Relaxed structures: Fm-3m Au(110) on Cmcm InVO4(112)

5 cells of Au(110) on 1 of InVO4(112), with [1-12] along [1-10]; the film is strained by +1.9% and −2.9% in the plane and +1.0% along its normal. The learned potential PET-MAD placed the film on the substrate, for up to three pairs of terminations. DFT then relaxed up to 6 Å on each side of the interface, with the rest of the substrate held and the rest of the film rigid, and the same atoms of each slab alone.

The interface (40 Au, 14 In, 56 O and 14 V atoms), relaxed in r2SCAN+rVV10:
124
Lattice="5.1092 0 0 1.3642 11.5856 0 0 0 44.8" pbc="T T F"
O 4.571 8.923 6.838
O 1.638 9.928 8.111
O 4.83 1.465 8.27
O 3.899 4.148 8.285
V 5.137 9.347 8.261
In 1.159 0.05 8.837
O 4.297 10.669 8.977
V 3.942 2.601 9.139
In 4.625 5.823 9.071
O 4.993 7.808 9.37
O 2.339 1.956 9.531
O 1.428 5.235 9.674
O 4.736 2.911 10.574
O 0.672 0.145 10.939
O 3.702 6.046 10.984
O 2.831 9.068 11.101
V 2.038 5.544 11.206
In 1.375 2.101 11.489
In 4.59 7.961 11.503
O 1.214 6.771 11.945
V 2.056 10.277 11.933
O 1.947 4.086 12.174
O 5.524 9.714 12.298
O 3.107 1.325 12.459
O 2.854 10.625 13.341
O 0.425 2.208 13.497
O 3.965 7.831 13.615
O 4.726 5.157 13.806
V 3.894 1.659 13.879
In 1.364 4.019 14.253
In 4.601 9.811 14.253
V 3.943 6.378 14.627
O 3.111 2.88 14.7
O 3.873 0.206 14.891
O 2.304 5.829 15.009
O 1.239 8.997 15.166
O 4.726 6.724 16.057
O 3.662 9.892 16.214
O 0.728 3.93 16.332
O 1.49 1.256 16.523
V 2.022 9.344 16.596
In 3.237 0.117 16.97
In 1.364 5.91 16.97
V 0.707 2.477 17.344
O 6.348 10.565 17.417
O 2.001 7.89 17.608
O 4.176 1.928 17.726
O 3.111 5.096 17.883
O 1.49 2.823 18.774
O 5.534 5.991 18.93
O 2.6 0.029 19.048
O 4.726 8.941 19.24
V 3.894 5.443 19.313
In 3.237 2.009 19.686
In 1.364 7.802 19.686
O 3.111 6.664 20.133
V 3.944 10.162 20.06
O 3.873 3.989 20.325
O 2.304 9.613 20.443
O 4.984 1.195 20.599
O 4.723 10.504 21.481
O 2.304 2.127 21.628
O 5.841 7.707 21.795
V 0.679 1.551 22.002
O 1.498 5.067 22.013
In 3.268 3.946 22.416
In 1.356 9.681 22.393
O 4.99 2.741 22.838
V 5.838 6.274 22.856
O 0.696 0.066 22.97
O 4.227 5.692 23.316
O 3.078 8.899 23.376
O 1.538 6.611 24.266
O 5.496 9.857 24.338
O 2.606 3.779 24.436
O 3.308 1.003 24.555
V 3.882 9.264 24.778
In 0.007 0.057 24.989
V 2.543 2.282 25.344
In 3.248 5.829 25.309
O 0.888 1.797 25.718
O 4.104 7.836 25.674
O 2.95 10.411 25.705
O 3.351 2.555 26.764
Au 3.967 4.487 27.649
Au 1.917 6.345 27.715
Au 5.423 8.651 27.663
Au 3.718 10.956 27.829
Au 0.515 1.676 27.965
Au 2.77 8.639 29.111
Au 6.174 10.915 29.1
Au 3.044 1.714 29.25
Au 1.25 4.055 29.172
Au 4.633 6.482 29.219
Au 3.776 4.067 30.587
Au 3.549 10.98 30.646
Au 0.436 1.73 30.686
Au 2.052 6.372 30.659
Au 5.324 8.714 30.656
Au 2.984 1.755 32.11
Au 1.211 4.072 32.098
Au 4.563 6.37 32.096
Au 2.773 8.7 32.086
Au 6.111 11.007 32.1
Au 0.427 1.75 33.545
Au 3.765 4.067 33.545
Au 1.994 6.384 33.545
Au 5.333 8.701 33.545
Au 3.562 11.018 33.545
Au 2.982 1.747 34.982
Au 1.211 4.064 34.982
Au 4.549 6.381 34.982
Au 2.778 8.699 34.982
Au 6.117 11.016 34.982
Au 0.427 1.746 36.559
Au 3.766 4.064 36.559
Au 1.995 6.381 36.559
Au 5.333 8.698 36.559
Au 3.562 11.015 36.559
Au 2.982 1.749 37.855
Au 1.212 4.066 37.855
Au 4.55 6.383 37.855
Au 2.779 8.7 37.855
Au 6.117 11.017 37.855

The slab of Cmcm InVO4(112) alone (14 In, 56 O and 14 V atoms), relaxed in r2SCAN+rVV10:
84
Lattice="5.1092 0 0 1.3642 11.5856 0 0 0 33.6" pbc="T T F"
O 4.571 8.923 6.673
O 1.638 9.928 7.946
O 4.83 1.465 8.105
O 3.899 4.148 8.12
V 5.137 9.347 8.096
In 1.159 0.05 8.672
O 4.297 10.669 8.812
In 4.625 5.823 8.906
V 3.942 2.601 8.974
O 4.993 7.808 9.206
O 2.339 1.956 9.366
O 1.428 5.235 9.509
O 4.736 2.911 10.409
O 0.672 0.145 10.774
O 3.702 6.046 10.819
O 2.831 9.068 10.936
V 2.038 5.544 11.041
In 1.375 2.101 11.324
In 4.59 7.961 11.338
O 1.214 6.771 11.78
V 2.056 10.277 11.768
O 1.947 4.086 12.009
O 5.524 9.714 12.133
O 3.107 1.325 12.294
O 2.854 10.625 13.176
O 0.425 2.208 13.332
O 3.965 7.831 13.45
O 4.726 5.157 13.641
V 3.894 1.659 13.714
In 1.364 4.019 14.088
In 4.601 9.811 14.088
O 3.111 2.88 14.535
V 3.943 6.378 14.462
O 3.873 0.206 14.726
O 2.304 5.829 14.844
O 1.239 8.997 15.001
O 4.726 6.724 15.892
O 3.662 9.892 16.049
O 0.728 3.93 16.167
O 1.49 1.256 16.358
V 2.022 9.344 16.431
In 3.237 0.117 16.805
In 1.364 5.91 16.805
V 0.707 2.477 17.179
O 6.348 10.565 17.252
O 2.001 7.89 17.443
O 4.176 1.928 17.561
O 3.111 5.096 17.718
O 1.49 2.823 18.609
O 5.534 5.991 18.765
O 2.6 0.029 18.883
V 3.894 5.443 19.148
O 4.726 8.941 19.075
In 3.237 2.009 19.521
In 1.364 7.802 19.521
V 3.944 10.162 19.895
O 3.111 6.664 19.968
O 3.873 3.989 20.16
O 2.304 9.613 20.278
O 4.984 1.195 20.434
O 4.731 10.497 21.317
O 2.314 2.092 21.476
O 5.878 7.727 21.6
V 0.672 1.54 21.844
O 1.504 5.043 21.822
In 3.244 3.856 22.262
In 1.351 9.712 22.279
V 5.792 6.269 22.564
O 5.007 2.752 22.674
O 0.693 0.082 22.83
O 4.125 5.772 22.787
O 3.1 8.901 23.194
O 1.303 6.571 24.096
O 5.493 9.849 24.234
O 2.845 3.985 24.398
V 3.891 9.207 24.633
In 3.209 5.978 24.701
O 3.524 1.129 24.774
In 0.19 0.16 24.926
V 2.688 2.449 25.498
O 3.944 7.662 25.485
O 2.998 10.338 25.502
O 1.072 1.883 25.631
O 3.251 2.86 26.926

The strained slab of Fm-3m Au(110) alone (40 Au atoms), relaxed in r2SCAN+rVV10:
40
Lattice="5.1092 0 0 1.3642 11.5856 0 0 0 24" pbc="T T F"
Au 0.414 1.762 7.029
Au 3.752 4.079 7.029
Au 1.981 6.396 7.029
Au 5.32 8.713 7.029
Au 3.549 11.03 7.029
Au 2.969 1.762 8.318
Au 1.198 4.079 8.318
Au 4.536 6.396 8.318
Au 2.765 8.713 8.318
Au 6.104 11.03 8.318
Au 0.414 1.762 9.873
Au 3.752 4.079 9.873
Au 1.981 6.396 9.873
Au 5.32 8.713 9.873
Au 3.549 11.03 9.873
Au 2.969 1.762 11.284
Au 1.198 4.079 11.284
Au 4.536 6.396 11.284
Au 2.765 8.713 11.284
Au 6.104 11.03 11.284
Au 0.414 1.761 12.748
Au 3.753 4.078 12.748
Au 1.982 6.395 12.748
Au 5.32 8.712 12.748
Au 3.55 11.03 12.748
Au 2.97 1.758 14.185
Au 1.199 4.075 14.185
Au 4.537 6.393 14.185
Au 2.766 8.71 14.185
Au 6.105 11.027 14.185
Au 0.415 1.758 15.762
Au 3.753 4.075 15.762
Au 1.983 6.392 15.762
Au 5.321 8.709 15.762
Au 3.55 11.026 15.762
Au 2.97 1.76 17.058
Au 1.199 4.077 17.058
Au 4.538 6.394 17.058
Au 2.767 8.711 17.058
Au 6.105 11.028 17.058
